Relaxed structures from a DFT study of the N vacancy at the threading edge (a-type) dislocation in AlN (P63mc)

They can include metastable forms and reference structures, such as a clean host or a free molecule. Learned potentials proposed many of the starting structures, and made any amorphous part.

The defect in the dipole's cell (Al340N339, net moment 1 μB), relaxed in r2SCAN:
679
Lattice="26.4386 0 -0.0002 1.6211 26.9622 -0.0001 0 0 9.9566" pbc="T T T"
Al 25.538 24.551 -0.001
Al 23.608 18.986 0.062
Al 24.256 21.769 0.074
N 8.993 9.06 1.823
N 22.223 16.25 1.848
N 21.021 19.114 1.844
N 22.18 0.146 1.908
N 18.91 0.178 1.907
N 25.492 0.264 1.905
N 2.376 0.432 1.902
N 15.586 0.369 1.903
N 5.692 0.602 1.902
N 12.266 0.572 1.902
N 8.979 0.671 1.903
N 20.564 2.817 1.9
N 23.799 2.829 1.901
N 0.638 2.94 1.901
N 17.322 2.897 1.902
N 3.955 3.108 1.902
N 14.019 3.079 1.902
N 7.314 3.311 1.904
N 10.664 3.301 1.904
N 19.009 5.519 1.897
N 22.185 5.48 1.895
N 25.373 5.522 1.897
N 2.163 5.648 1.901
N 15.806 5.638 1.901
N 5.46 5.864 1.909
N 12.523 5.857 1.909
N 8.991 6.25 1.935
N 20.664 8.192 1.886
N 23.726 8.185 1.886
N 17.624 8.29 1.887
N 26.78 8.274 1.886
N 3.344 8.46 1.883
N 14.638 8.469 1.883
N 6.22 8.75 1.859
N 11.766 8.749 1.859
N 22.2 10.887 1.877
N 25.186 10.937 1.877
N 19.223 10.967 1.878
N 1.696 11.114 1.879
N 16.285 11.148 1.88
N 4.599 11.368 1.874
N 13.383 11.38 1.874
N 7.495 11.618 1.86
N 10.49 11.62 1.86
N 20.734 13.631 1.869
N 23.681 13.589 1.865
N 17.822 13.829 1.877
N 26.606 13.766 1.875
N 3.069 14.02 1.878
N 14.911 14.047 1.878
N 5.997 14.232 1.873
N 11.985 14.242 1.873
N 8.992 14.308 1.871
N 25.101 16.374 1.861
N 19.351 16.491 1.867
N 1.537 16.678 1.878
N 16.442 16.723 1.877
N 4.482 16.875 1.878
N 13.495 16.896 1.878
N 7.479 16.979 1.878
N 10.498 16.986 1.878
N 26.284 19.31 1.873
N 18.086 19.378 1.875
N 2.858 19.503 1.885
N 15.087 19.547 1.882
N 5.909 19.627 1.885
N 12.047 19.648 1.884
N 8.98 19.676 1.885
N 24.204 21.812 1.93
N 20.075 21.925 1.887
N 27.436 22.044 1.905
N 16.873 22.135 1.892
N 4.205 22.214 1.896
N 7.386 22.313 1.893
N 10.551 22.333 1.892
N 13.709 22.271 1.891
N 22.146 24.387 1.92
N 25.541 24.542 1.91
N 18.754 24.627 1.904
N 2.433 24.727 1.904
N 15.447 24.832 1.899
N 5.718 24.887 1.899
N 8.966 24.975 1.898
N 12.196 24.956 1.898
Al 22.365 17.998 2.424
Al 24.958 18.152 2.426
Al 18.932 1.994 2.479
Al 22.18 1.959 2.48
Al 25.459 2.061 2.481
Al 2.328 2.223 2.481
Al 15.636 2.168 2.48
Al 5.663 2.403 2.48
Al 12.308 2.376 2.48
Al 8.986 2.485 2.48
Al 20.588 4.617 2.481
Al 23.785 4.629 2.481
Al 0.575 4.731 2.482
Al 17.383 4.699 2.481
Al 3.849 4.894 2.485
Al 14.125 4.871 2.484
Al 7.212 5.101 2.503
Al 10.773 5.092 2.504
Al 19.111 7.316 2.483
Al 22.192 7.276 2.482
Al 25.282 7.317 2.483
Al 1.913 7.438 2.486
Al 16.061 7.433 2.485
Al 4.913 7.627 2.488
Al 13.072 7.624 2.487
Al 7.738 7.933 2.494
Al 10.248 7.93 2.494
Al 20.689 9.982 2.481
Al 23.707 9.975 2.481
Al 17.699 10.086 2.482
Al 26.713 10.067 2.482
Al 3.232 10.255 2.481
Al 14.754 10.27 2.48
Al 6.13 10.523 2.477
Al 11.856 10.525 2.476
Al 8.993 10.758 2.475
Al 22.199 12.663 2.476
Al 25.188 12.716 2.478
Al 19.226 12.752 2.478
Al 1.69 12.905 2.479
Al 16.3 12.947 2.477
Al 4.597 13.155 2.478
Al 13.389 13.169 2.477
Al 7.511 13.367 2.48
Al 10.474 13.371 2.48
Al 23.693 15.343 2.473
Al 20.728 15.398 2.475
Al 26.62 15.548 2.477
Al 17.827 15.623 2.474
Al 3.07 15.814 2.478
Al 14.916 15.842 2.477
Al 6.007 16.006 2.48
Al 11.974 16.017 2.479
Al 8.99 16.077 2.48
Al 19.454 18.267 2.466
Al 1.424 18.469 2.475
Al 16.528 18.517 2.474
Al 4.42 18.658 2.479
Al 13.537 18.681 2.477
Al 7.457 18.759 2.479
Al 10.506 18.766 2.478
Al 21.376 20.784 2.545
Al 25.869 21.077 2.464
Al 18.376 21.155 2.472
Al 2.652 21.282 2.475
Al 15.246 21.331 2.474
Al 5.822 21.41 2.477
Al 12.111 21.434 2.476
Al 8.972 21.461 2.477
Al 23.906 23.576 2.463
Al 20.373 23.708 2.475
Al 27.257 23.829 2.475
Al 17.042 23.92 2.474
Al 4.114 23.999 2.478
Al 7.36 24.102 2.477
Al 10.575 24.124 2.477
Al 13.79 24.061 2.475
Al 22.165 26.237 2.477
Al 25.483 26.341 2.475
Al 18.826 26.426 2.478
Al 2.372 26.516 2.48
Al 15.505 26.628 2.477
Al 5.687 26.68 2.478
Al 8.968 26.774 2.477
Al 12.223 26.756 2.477
N 7.706 7.842 4.346
N 10.279 7.839 4.346
N 8.993 10.728 4.332
N 22.229 17.956 4.293
N 19.401 18.241 4.341
N 25.055 18.151 4.317
N 18.929 2.015 4.392
N 22.182 1.984 4.392
N 25.463 2.092 4.39
N 15.634 2.193 4.391
N 2.331 2.253 4.391
N 5.668 2.431 4.395
N 12.303 2.402 4.395
N 8.987 2.507 4.395
N 20.589 4.631 4.385
N 23.786 4.645 4.385
N 17.387 4.712 4.387
N 0.572 4.752 4.386
N 3.845 4.917 4.39
N 14.129 4.89 4.391
N 7.229 5.133 4.398
N 10.756 5.124 4.397
N 19.117 7.314 4.376
N 22.193 7.277 4.376
N 25.278 7.319 4.375
N 1.899 7.433 4.373
N 16.075 7.423 4.374
N 4.882 7.604 4.366
N 13.103 7.597 4.367
N 20.688 9.973 4.369
N 23.709 9.968 4.369
N 17.694 10.07 4.37
N 26.717 10.056 4.369
N 3.237 10.237 4.368
N 14.749 10.247 4.369
N 6.135 10.495 4.357
N 11.852 10.495 4.357
N 19.213 12.732 4.363
N 22.198 12.654 4.361
N 25.197 12.704 4.363
N 1.705 12.887 4.367
N 16.284 12.922 4.367
N 4.612 13.133 4.365
N 13.375 13.145 4.365
N 7.52 13.347 4.355
N 10.466 13.349 4.355
N 23.698 15.34 4.352
N 20.709 15.373 4.353
N 26.632 15.532 4.361
N 17.806 15.595 4.362
N 3.085 15.792 4.367
N 14.9 15.82 4.367
N 6.017 15.99 4.365
N 11.964 16.001 4.365
N 8.99 16.064 4.364
N 1.459 18.455 4.365
N 16.509 18.5 4.367
N 4.433 18.649 4.372
N 13.53 18.671 4.371
N 7.461 18.754 4.372
N 10.504 18.761 4.372
N 21.501 20.773 4.368
N 25.895 21.067 4.389
N 18.408 21.154 4.385
N 2.651 21.287 4.387
N 15.256 21.333 4.382
N 5.821 21.418 4.383
N 12.115 21.438 4.381
N 8.973 21.468 4.381
N 20.386 23.719 4.397
N 23.905 23.663 4.392
N 17.049 23.937 4.389
N 27.256 23.859 4.397
N 4.114 24.022 4.39
N 7.362 24.12 4.387
N 10.577 24.139 4.385
N 13.793 24.077 4.386
N 22.163 26.266 4.401
N 25.488 26.389 4.392
N 18.825 26.452 4.393
N 2.375 26.55 4.392
N 5.69 26.708 4.391
N 15.503 26.653 4.391
N 8.97 26.796 4.39
N 12.223 26.778 4.39
Al 5.447 5.874 4.944
Al 12.536 5.864 4.943
Al 8.99 6.306 4.864
Al 8.994 9.001 4.945
Al 20.928 19.084 4.946
Al 18.907 0.207 4.967
Al 22.184 0.178 4.969
Al 25.499 0.302 4.972
Al 15.584 0.396 4.967
Al 2.378 0.463 4.97
Al 5.694 0.626 4.967
Al 12.265 0.594 4.965
Al 8.979 0.691 4.965
Al 20.565 2.836 4.968
Al 17.321 2.919 4.966
Al 23.802 2.853 4.967
Al 0.64 2.968 4.967
Al 3.954 3.135 4.965
Al 14.019 3.102 4.963
Al 7.315 3.337 4.958
Al 10.664 3.326 4.957
Al 19.013 5.528 4.965
Al 22.186 5.491 4.966
Al 25.37 5.535 4.965
Al 15.816 5.646 4.96
Al 2.153 5.662 4.961
Al 20.665 8.189 4.968
Al 23.726 8.185 4.968
Al 17.627 8.281 4.968
Al 26.778 8.271 4.968
Al 3.338 8.447 4.969
Al 14.644 8.451 4.968
Al 6.224 8.715 4.959
Al 11.762 8.712 4.959
Al 22.199 10.879 4.969
Al 25.191 10.928 4.969
Al 19.215 10.951 4.969
Al 1.706 11.098 4.969
Al 16.274 11.126 4.967
Al 4.612 11.345 4.966
Al 13.371 11.355 4.966
Al 7.507 11.588 4.964
Al 10.479 11.59 4.964
Al 20.723 13.609 4.969
Al 23.686 13.582 4.97
Al 26.62 13.749 4.969
Al 17.804 13.803 4.965
Al 3.087 13.997 4.967
Al 14.894 14.022 4.966
Al 6.012 14.211 4.968
Al 11.971 14.221 4.967
Al 8.992 14.291 4.966
Al 22.208 16.232 4.965
Al 25.113 16.37 4.966
Al 19.328 16.463 4.962
Al 1.556 16.657 4.969
Al 16.426 16.699 4.966
Al 4.494 16.858 4.971
Al 13.483 16.879 4.969
Al 7.483 16.968 4.969
Al 10.493 16.974 4.969
Al 26.351 19.296 4.981
Al 18.062 19.36 4.965
Al 2.877 19.495 4.974
Al 15.079 19.536 4.969
Al 5.913 19.624 4.972
Al 12.044 19.643 4.97
Al 8.98 19.674 4.97
Al 20.125 21.915 4.96
Al 16.888 22.141 4.967
Al 27.451 22.072 4.984
Al 4.204 22.229 4.974
Al 7.386 22.324 4.97
Al 10.552 22.341 4.969
Al 13.713 22.278 4.969
Al 22.152 24.432 4.974
Al 25.557 24.607 4.986
Al 18.76 24.65 4.969
Al 2.435 24.759 4.974
Al 5.72 24.91 4.97
Al 15.449 24.852 4.967
Al 8.968 24.992 4.968
Al 12.197 24.973 4.967
Al 23.576 18.823 5.093
Al 24.373 21.988 5.069
N 6.22 8.749 6.837
N 11.766 8.748 6.837
N 8.993 9.06 6.801
N 7.495 11.617 6.838
N 10.49 11.62 6.838
N 20.731 13.629 6.847
N 23.68 13.605 6.845
N 8.991 14.307 6.849
N 22.208 16.268 6.831
N 25.102 16.412 6.84
N 19.327 16.474 6.846
N 23.573 19.035 6.844
N 20.872 19.064 6.813
N 18.911 0.178 6.886
N 22.181 0.151 6.886
N 25.496 0.273 6.884
N 2.377 0.434 6.88
N 15.587 0.367 6.881
N 5.693 0.603 6.88
N 12.266 0.572 6.88
N 8.979 0.672 6.881
N 20.564 2.818 6.879
N 23.8 2.832 6.88
N 0.64 2.943 6.88
N 17.322 2.897 6.88
N 3.955 3.109 6.88
N 14.02 3.078 6.881
N 7.315 3.312 6.883
N 10.664 3.301 6.883
N 19.009 5.519 6.875
N 22.185 5.481 6.874
N 25.373 5.524 6.875
N 2.163 5.65 6.879
N 15.806 5.637 6.88
N 5.461 5.865 6.887
N 12.523 5.856 6.887
N 8.991 6.25 6.914
N 20.664 8.193 6.865
N 23.726 8.187 6.865
N 17.624 8.289 6.865
N 26.78 8.277 6.865
N 3.344 8.461 6.861
N 14.637 8.468 6.862
N 22.2 10.891 6.855
N 25.184 10.942 6.856
N 19.222 10.966 6.857
N 1.695 11.116 6.857
N 16.283 11.145 6.858
N 4.599 11.368 6.852
N 13.383 11.379 6.853
N 17.816 13.82 6.854
N 26.604 13.773 6.852
N 3.071 14.018 6.856
N 14.909 14.045 6.856
N 5.998 14.231 6.851
N 11.984 14.242 6.851
N 1.549 16.676 6.857
N 16.431 16.72 6.857
N 4.487 16.874 6.857
N 13.49 16.896 6.856
N 7.481 16.979 6.856
N 10.496 16.986 6.856
N 26.379 19.316 6.855
N 18.033 19.377 6.854
N 2.893 19.506 6.86
N 15.067 19.548 6.858
N 5.92 19.628 6.862
N 12.041 19.649 6.861
N 8.981 19.677 6.862
N 20.087 21.912 6.859
N 24.3 21.899 6.858
N 16.874 22.135 6.867
N 27.458 22.055 6.875
N 4.212 22.218 6.873
N 7.388 22.315 6.871
N 10.551 22.334 6.87
N 13.708 22.272 6.869
N 22.155 24.391 6.901
N 18.759 24.622 6.882
N 25.555 24.573 6.897
N 2.438 24.733 6.881
N 15.448 24.832 6.877
N 5.72 24.889 6.877
N 8.967 24.975 6.876
N 12.197 24.957 6.876
Al 23.691 15.371 7.447
Al 18.376 21.147 7.447
Al 25.895 21.074 7.443
Al 15.244 21.331 7.45
Al 18.932 1.994 7.458
Al 22.18 1.962 7.459
Al 25.461 2.066 7.461
Al 2.329 2.224 7.46
Al 15.637 2.167 7.458
Al 5.663 2.404 7.459
Al 12.308 2.376 7.458
Al 8.986 2.485 7.458
Al 20.587 4.618 7.459
Al 23.785 4.63 7.46
Al 0.575 4.733 7.461
Al 17.384 4.699 7.459
Al 3.85 4.895 7.463
Al 14.125 4.87 7.462
Al 7.212 5.101 7.482
Al 10.773 5.092 7.482
Al 19.112 7.317 7.462
Al 22.193 7.277 7.461
Al 25.282 7.319 7.462
Al 1.913 7.439 7.465
Al 16.061 7.433 7.464
Al 4.913 7.628 7.466
Al 13.071 7.623 7.465
Al 7.737 7.933 7.472
Al 10.248 7.93 7.472
Al 20.69 9.984 7.459
Al 23.707 9.977 7.459
Al 17.698 10.085 7.46
Al 26.711 10.07 7.46
Al 3.231 10.257 7.459
Al 14.753 10.268 7.458
Al 6.131 10.523 7.455
Al 11.855 10.524 7.455
Al 8.993 10.758 7.453
Al 22.2 12.669 7.455
Al 25.186 12.724 7.456
Al 19.224 12.75 7.456
Al 1.688 12.909 7.457
Al 16.296 12.942 7.456
Al 4.597 13.154 7.457
Al 13.387 13.167 7.455
Al 7.512 13.367 7.458
Al 10.473 13.37 7.458
Al 20.719 15.397 7.451
Al 17.811 15.61 7.454
Al 26.616 15.558 7.453
Al 3.075 15.81 7.458
Al 14.908 15.839 7.455
Al 6.01 16.004 7.459
Al 11.971 16.016 7.458
Al 8.99 16.076 7.459
Al 22.237 18.011 7.465
Al 19.372 18.247 7.457
Al 25.042 18.196 7.465
Al 1.473 18.47 7.46
Al 16.495 18.516 7.455
Al 4.438 18.657 7.459
Al 13.526 18.681 7.456
Al 7.462 18.759 7.458
Al 10.504 18.766 7.457
Al 21.371 20.704 7.488
Al 2.663 21.283 7.454
Al 5.826 21.411 7.455
Al 12.11 21.434 7.453
Al 8.973 21.462 7.455
Al 23.923 23.59 7.476
Al 20.381 23.692 7.455
Al 27.264 23.834 7.457
Al 17.044 23.918 7.452
Al 4.116 24.002 7.456
Al 7.361 24.103 7.456
Al 10.575 24.125 7.455
Al 13.79 24.062 7.453
Al 22.167 26.238 7.458
Al 18.828 26.422 7.455
Al 25.488 26.356 7.466
Al 2.374 26.52 7.459
Al 15.506 26.628 7.455
Al 5.688 26.682 7.457
Al 8.968 26.774 7.456
Al 12.223 26.757 7.455
N 4.882 7.603 9.345
N 13.104 7.597 9.345
N 7.706 7.842 9.324
N 10.279 7.839 9.324
N 20.688 9.973 9.347
N 23.708 9.967 9.347
N 17.694 10.07 9.348
N 26.717 10.055 9.347
N 3.237 10.236 9.347
N 14.749 10.247 9.348
N 6.135 10.494 9.336
N 11.852 10.495 9.336
N 8.994 10.728 9.31
N 19.214 12.733 9.342
N 22.198 12.653 9.339
N 25.197 12.702 9.34
N 1.706 12.884 9.345
N 16.284 12.921 9.346
N 4.612 13.132 9.344
N 13.375 13.145 9.344
N 7.52 13.346 9.333
N 10.466 13.349 9.333
N 23.699 15.336 9.324
N 20.715 15.377 9.33
N 26.635 15.524 9.337
N 17.807 15.593 9.343
N 3.087 15.79 9.347
N 14.9 15.819 9.346
N 6.018 15.989 9.344
N 11.964 16 9.343
N 8.991 16.064 9.342
N 22.246 17.972 9.333
N 25.078 18.123 9.339
N 19.398 18.239 9.341
N 16.505 18.5 9.349
N 21.407 20.779 9.303
N 18.931 2.012 9.371
N 22.182 1.977 9.371
N 25.46 2.084 9.37
N 15.634 2.194 9.369
N 2.33 2.253 9.369
N 5.668 2.432 9.373
N 12.303 2.403 9.373
N 8.986 2.508 9.373
N 20.59 4.628 9.364
N 23.786 4.643 9.364
N 0.571 4.749 9.365
N 17.387 4.711 9.365
N 3.845 4.916 9.369
N 14.129 4.89 9.369
N 7.228 5.133 9.376
N 10.756 5.124 9.376
N 19.117 7.313 9.354
N 22.193 7.277 9.354
N 25.277 7.318 9.354
N 1.899 7.431 9.351
N 16.076 7.422 9.352
N 1.474 18.451 9.353
N 4.439 18.648 9.353
N 13.528 18.671 9.351
N 7.463 18.754 9.352
N 10.504 18.761 9.351
N 25.953 21.072 9.361
N 18.379 21.157 9.36
N 2.665 21.288 9.368
N 15.248 21.333 9.359
N 5.825 21.418 9.362
N 12.112 21.438 9.359
N 8.974 21.468 9.359
N 23.89 23.575 9.403
N 20.372 23.72 9.376
N 17.044 23.939 9.368
N 27.264 23.857 9.376
N 4.117 24.023 9.369
N 7.362 24.121 9.365
N 10.576 24.139 9.364
N 13.791 24.077 9.365
N 22.165 26.252 9.381
N 25.48 26.361 9.381
N 2.375 26.549 9.372
N 18.824 26.453 9.371
N 5.691 26.709 9.37
N 15.502 26.654 9.369
N 8.97 26.796 9.369
N 12.222 26.778 9.368
Al 8.99 6.306 9.842
Al 18.909 0.201 9.944
Al 22.183 0.167 9.949
Al 25.493 0.288 9.95
Al 15.584 0.396 9.944
Al 2.377 0.462 9.948
Al 5.694 0.626 9.945
Al 12.264 0.595 9.943
Al 8.979 0.691 9.943
Al 20.566 2.833 9.946
Al 23.801 2.85 9.946
Al 17.322 2.918 9.944
Al 0.638 2.964 9.945
Al 3.953 3.135 9.943
Al 14.019 3.103 9.941
Al 7.315 3.337 9.936
Al 10.663 3.327 9.936
Al 19.014 5.527 9.943
Al 22.186 5.489 9.945
Al 25.369 5.534 9.943
Al 15.817 5.646 9.939
Al 2.152 5.661 9.939
Al 5.447 5.873 9.922
Al 12.536 5.864 9.922
Al 20.665 8.188 9.946
Al 23.725 8.184 9.946
Al 17.627 8.28 9.946
Al 26.778 8.27 9.946
Al 3.338 8.446 9.947
Al 14.644 8.451 9.946
Al 6.224 8.714 9.937
Al 11.762 8.712 9.937
Al 8.994 9.001 9.923
Al 22.199 10.878 9.947
Al 25.191 10.927 9.947
Al 19.216 10.952 9.947
Al 1.706 11.097 9.947
Al 16.274 11.125 9.946
Al 4.612 11.345 9.945
Al 13.371 11.354 9.944
Al 7.507 11.588 9.942
Al 10.479 11.59 9.942
Al 20.726 13.613 9.946
Al 23.686 13.581 9.943
Al 26.621 13.746 9.946
Al 17.805 13.802 9.945
Al 3.087 13.996 9.945
Al 14.895 14.022 9.945
Al 6.012 14.211 9.946
Al 11.971 14.221 9.946
Al 8.992 14.291 9.944
Al 22.22 16.238 9.943
Al 25.111 16.362 9.943
Al 19.333 16.46 9.942
Al 1.554 16.654 9.945
Al 16.427 16.698 9.945
Al 4.494 16.858 9.949
Al 13.483 16.878 9.948
Al 7.484 16.968 9.948
Al 10.494 16.974 9.947
Al 20.934 19.104 9.917
Al 26.356 19.302 9.943
Al 18.059 19.365 9.942
Al 15.077 19.537 9.949
Al 12.044 19.644 9.949
Al 8.981 19.675 9.949
Al 20.091 21.916 9.922
Al 16.875 22.143 9.944
Al 7.388 22.324 9.949
Al 10.552 22.342 9.947
Al 13.71 22.279 9.947
Al 22.151 24.407 9.948
Al 18.756 24.653 9.945
Al 5.72 24.911 9.949
Al 15.447 24.854 9.945
Al 8.968 24.992 9.946
Al 12.196 24.973 9.946
Al 2.882 19.498 9.954
Al 5.916 19.625 9.952
Al 27.453 22.069 9.955
Al 4.209 22.23 9.952
Al 2.434 24.757 9.951
